Relaxed crystal structures

InRu2O6 (P42/mnm), relaxed in r2SCAN:
{"group": "P4_2/mnm", "cell": {"a": 4.636, "c": 9.449}, "sites": [["In", "2a", 0, 0, 0], ["Ru", "4e", 0, 0, 0.3315], ["O", "4f", 0.3212, 0.3212, 0], ["O", "8j", 0.297, 0.297, 0.3224]]}

In4Os3TcO14 (R-3m), relaxed in r2SCAN:
{"group": "R-3m", "cell": {"a": 7.099, "c": 17.432}, "sites": [["Tc", "3a", 0, 0, 0], ["In", "3b", 0, 0, 0.5], ["Os", "9d", 0.5, 0, 0.5], ["In", "9e", 0.5, 0, 0], ["O", "6c", 0, 0, 0.3748], ["O", "18h", 0.8561, 0.1439, 0.0541], ["O", "18h", 0.1428, 0.8572, 0.1953]]}

FeInAsO (P4/nmm), relaxed in r2SCAN:
{"group": "P4/nmm", "origin": 2, "cell": {"a": 3.884, "c": 8.371}, "sites": [["In", "2c", 0.25, 0.25, 0.1214], ["Fe", "2b", 0.75, 0.25, 0.5], ["As", "2c", 0.25, 0.25, 0.674], ["O", "2a", 0.75, 0.25, 0]]}

FeInTh2PO5 (P4/nmm), relaxed in r2SCAN:
{"group": "P4/nmm", "origin": 2, "cell": {"a": 3.949, "c": 20.501}, "sites": [["Th", "2c", 0.25, 0.25, 0.0684], ["Th", "2c", 0.25, 0.25, 0.7947], ["In", "2c", 0.25, 0.25, 0.3209], ["P", "2c", 0.25, 0.25, 0.4429], ["Fe", "2b", 0.75, 0.25, 0.5], ["O", "2a", 0.75, 0.25, 0], ["O", "4f", 0.75, 0.25, 0.1369], ["O", "4f", 0.75, 0.25, 0.2736]]}

FeInTh2AsO5 (P21/m), relaxed in r2SCAN:
{"group": "P2_1/m", "cell": {"a": 3.964, "b": 3.946, "c": 21.123, "beta": 90.72}, "sites": [["Fe", "2e", 0.2216, 0.25, 0.0007], ["In", "2e", 0.7292, 0.25, 0.1889], ["Th", "2e", 0.7456, 0.25, 0.4336], ["Th", "2e", 0.7632, 0.25, 0.6991], ["As", "2e", 0.7226, 0.25, 0.067], ["O", "2e", 0.2325, 0.25, 0.2345], ["O", "2e", 0.2412, 0.25, 0.3673], ["O", "2e", 0.25, 0.25, 0.4999], ["O", "2e", 0.2589, 0.25, 0.6328], ["O", "2e", 0.2676, 0.25, 0.7653]]}

Fe2In2Th4AsPO10 (P4mm), relaxed in r2SCAN:
{"group": "P4mm", "cell": {"a": 3.956, "c": 20.752}, "sites": [["Fe", "2c", 0.5, 0, 0], ["As", "1a", 0, 0, 0.0651], ["In", "1a", 0, 0, 0.1898], ["O", "2c", 0.5, 0, 0.2366], ["Th", "1b", 0.5, 0.5, 0.3039], ["O", "2c", 0.5, 0, 0.3716], ["Th", "1a", 0, 0, 0.439], ["O", "2c", 0.5, 0, 0.5067], ["Th", "1b", 0.5, 0.5, 0.5741], ["O", "2c", 0.5, 0, 0.6418], ["Th", "1a", 0, 0, 0.7092], ["O", "2c", 0.5, 0, 0.7767], ["In", "1b", 0.5, 0.5, 0.8232], ["P", "1b", 0.5, 0.5, 0.9435]]}

Fe4In4Th8As3PO20 (P4mm), relaxed in r2SCAN:
{"group": "P4mm", "cell": {"a": 5.593, "c": 21.002}, "sites": [["Fe", "4d", 0.2677, 0.2677, 0], ["In", "1a", 0, 0, 0.184], ["In", "1b", 0.5, 0.5, 0.1844], ["In", "2c", 0.5, 0, 0.8101], ["Th", "1a", 0, 0, 0.4304], ["Th", "1a", 0, 0, 0.6974], ["Th", "1b", 0.5, 0.5, 0.4304], ["Th", "1b", 0.5, 0.5, 0.6974], ["Th", "2c", 0.5, 0, 0.2969], ["Th", "2c", 0.5, 0, 0.5639], ["As", "1a", 0, 0, 0.0615], ["As", "2c", 0.5, 0, 0.9329], ["P", "1b", 0.5, 0.5, 0.0669], ["O", "4d", 0.2496, 0.2496, 0.2301], ["O", "4d", 0.25, 0.25, 0.3634], ["O", "4d", 0.25, 0.25, 0.4969], ["O", "4d", 0.25, 0.25, 0.6305], ["O", "4d", 0.25, 0.25, 0.7639]]}

CoFeIn2Th4As2O10 (P-4m2), relaxed in r2SCAN:
{"group": "P-4m2", "cell": {"a": 3.956, "c": 21.024}, "sites": [["Fe", "1a", 0, 0, 0], ["Co", "1b", 0.5, 0.5, 0], ["As", "2g", 0, 0.5, 0.0647], ["In", "2g", 0, 0.5, 0.1874], ["Th", "2g", 0, 0.5, 0.7], ["Th", "2g", 0, 0.5, 0.4333], ["O", "2e", 0, 0, 0.2335], ["O", "2f", 0.5, 0.5, 0.2335], ["O", "2e", 0, 0, 0.3667], ["O", "2f", 0.5, 0.5, 0.3666], ["O", "1d", 0, 0, 0.5], ["O", "1c", 0.5, 0.5, 0.5]]}

FeIn2Th4RuAs2O10 (P-4m2), relaxed in r2SCANh:
{"group": "P-4m2", "cell": {"a": 3.931, "c": 21.234}, "sites": [["Fe", "1a", 0, 0, 0], ["Ru", "1b", 0.5, 0.5, 0], ["As", "2g", 0, 0.5, 0.0679], ["In", "2g", 0, 0.5, 0.19], ["Th", "2g", 0, 0.5, 0.6983], ["Th", "2g", 0, 0.5, 0.4339], ["O", "2e", 0, 0, 0.2358], ["O", "2f", 0.5, 0.5, 0.2356], ["O", "2e", 0, 0, 0.3679], ["O", "2f", 0.5, 0.5, 0.3677], ["O", "1d", 0, 0, 0.5], ["O", "1c", 0.5, 0.5, 0.5]]}

Fe2In2Th4GePO10 (P4mm), relaxed in r2SCANh:
{"group": "P4mm", "cell": {"a": 3.959, "c": 20.725}, "sites": [["Fe", "2c", 0.5, 0, 0], ["Ge", "1a", 0, 0, 0.0678], ["In", "1a", 0, 0, 0.1914], ["O", "2c", 0.5, 0, 0.239], ["Th", "1b", 0.5, 0.5, 0.3053], ["O", "2c", 0.5, 0, 0.3737], ["Th", "1a", 0, 0, 0.4402], ["O", "2c", 0.5, 0, 0.5085], ["Th", "1b", 0.5, 0.5, 0.575], ["O", "2c", 0.5, 0, 0.6434], ["Th", "1a", 0, 0, 0.7099], ["O", "2c", 0.5, 0, 0.7781], ["In", "1b", 0.5, 0.5, 0.8231], ["P", "1b", 0.5, 0.5, 0.9429]]}

Fe2In2Th4GeAsO10 (P4mm), relaxed in r2SCAN:
{"group": "P4mm", "cell": {"a": 5.585, "c": 21.18}, "sites": [["Fe", "4d", 0.2358, 0.2358, 0.9747], ["In", "1a", 0, 0, 0.1689], ["In", "1b", 0.5, 0.5, 0.1642], ["In", "2c", 0.5, 0, 0.7883], ["Th", "1a", 0, 0, 0.4115], ["Th", "1a", 0, 0, 0.6765], ["Th", "1b", 0.5, 0.5, 0.4115], ["Th", "1b", 0.5, 0.5, 0.6765], ["Th", "2c", 0.5, 0, 0.279], ["Th", "2c", 0.5, 0, 0.544], ["Ge", "1a", 0, 0, 0.0483], ["Ge", "1b", 0.5, 0.5, 0.0402], ["As", "2c", 0.5, 0, 0.9091], ["O", "4d", 0.2499, 0.2499, 0.3465], ["O", "4d", 0.25, 0.25, 0.479], ["O", "4d", 0.25, 0.25, 0.6115], ["O", "4d", 0.25, 0.25, 0.7438], ["O", "4d", 0.2512, 0.2512, 0.2141]]}

FeInZr2AsO5 (P21/c), relaxed in r2SCAN:
{"group": "P2_1/c", "cell": {"a": 20.388, "b": 5.283, "c": 5.382, "beta": 94.05}, "sites": [["Fe", "4e", 0.498, 0.2391, -0.0005], ["As", "4e", 0.4268, -0.0107, 0.717], ["In", "4e", 0.2999, 0.9729, 0.6754], ["Zr", "4e", 0.0556, 0.9574, 0.769], ["Zr", "4e", 0.1927, 0.0412, 0.1404], ["O", "4e", 0.9877, 0.7573, 0.4801], ["O", "4e", 0.1081, 0.6734, 0.6114], ["O", "4e", 0.1403, 0.3289, 0.298], ["O", "4e", 0.2389, 0.7575, 0.3961], ["O", "4e", 0.2595, 0.2499, 0.4233]]}
